Relaxed structures: In0.875Ga0.125As/Al0.6875Ga0.3125As0.6875Sb0.3125 on In0.375Al0.625As(001)

Each layer is strained to the substrate's lattice, and an alloy is one quasirandom cell.

A superlattice of the two layers (Al18As40Ga9In21Sb8), relaxed in r2SCAN:
96
Lattice="8.235 0 0 0 8.235 0 0 0 36.1637" pbc="T T T"
In 0.014 4.015 0.735
In 4.142 0.08 0.807
In 8.21 0.096 0.773
Ga 4.111 4.022 0.755
As 2.153 4.053 2.247
As 6.089 4.066 2.22
As 2.047 0.041 2.344
As 6.188 0.034 2.38
In 2.067 6.143 3.834
In 6.166 6.127 3.839
In 6.162 2.096 3.934
In 2.074 2.073 3.964
As 4.117 6.165 5.439
As 8.233 6.155 5.428
As 4.138 2.058 5.548
As 8.215 2.068 5.527
In 8.207 4.148 7.081
In 4.142 4.151 7.079
In 4.141 8.191 7.075
In 8.203 8.194 7.077
As 2.059 4.122 8.61
As 2.066 8.228 8.631
As 6.172 4.219 8.714
As 6.158 8.125 8.736
In 2.085 2.075 10.197
In 6.154 2.069 10.202
In 2.078 6.158 10.203
Ga 6.156 6.155 10.213
As 8.14 6.169 11.642
As 0.006 2.058 11.741
As 4.208 6.081 11.732
As 4.117 2.156 11.835
Ga 4.141 4.146 13.27
In 8.215 4.144 13.281
In 4.119 8.206 13.265
In 8.23 8.201 13.266
As 2.16 4.16 14.739
As 6.075 4.138 14.783
As 2.057 8.201 14.849
As 6.175 8.218 14.833
In 2.081 2.093 16.349
In 6.153 2.06 16.36
In 2.079 6.147 16.445
In 6.155 6.181 16.419
As 8.229 2.062 17.937
As 4.122 2.057 17.982
As 8.22 6.173 18.023
As 4.132 6.192 18.065
Al 8.139 4.085 19.322
Al 0.004 0.033 19.35
Ga 4.113 0.041 19.405
Al 4.214 4.092 19.351
As 6.193 0.045 20.753
As 2.041 0.061 20.792
Sb 2.05 4.076 20.821
As 6.186 4.063 20.811
Al 6.181 6.198 22.069
Al 2.054 6.293 22.194
Al 6.186 2.02 22.256
Al 2.049 1.964 22.376
As 4.156 2.007 23.688
As 8.197 2.01 23.732
Sb 4.158 6.209 23.725
Sb 8.195 6.211 23.735
Ga 4.208 3.997 25.131
Al 8.121 4.008 25.164
Al 4.137 0.119 25.251
Al 8.215 0.098 25.283
As 2.077 0.068 26.641
As 6.159 0.055 26.636
Sb 2.074 4.086 26.633
As 6.153 4.067 26.641
Ga 6.104 6.203 27.962
Al 6.168 2.035 28.077
Ga 2.158 6.286 28.058
Ga 2.063 1.986 28.179
As 4.153 2.03 29.491
As 8.194 2.003 29.503
As 4.163 6.219 29.487
Sb 8.213 6.21 29.514
Al 4.208 4.105 30.815
Ga 4.157 0.03 30.933
Al 8.131 3.987 30.915
Al 8.211 0.113 31.063
Sb 2.083 4.078 32.343
As 6.139 4.055 32.342
As 2.108 0.081 32.365
As 6.137 0.052 32.421
Al 6.147 6.149 33.66
Al 2.09 6.291 33.73
Al 2.109 1.99 33.942
Al 6.128 2.076 33.87
As 8.221 2.037 35.195
Sb 8.218 6.194 35.228
Sb 4.135 6.105 35.336
As 4.136 2.124 35.353
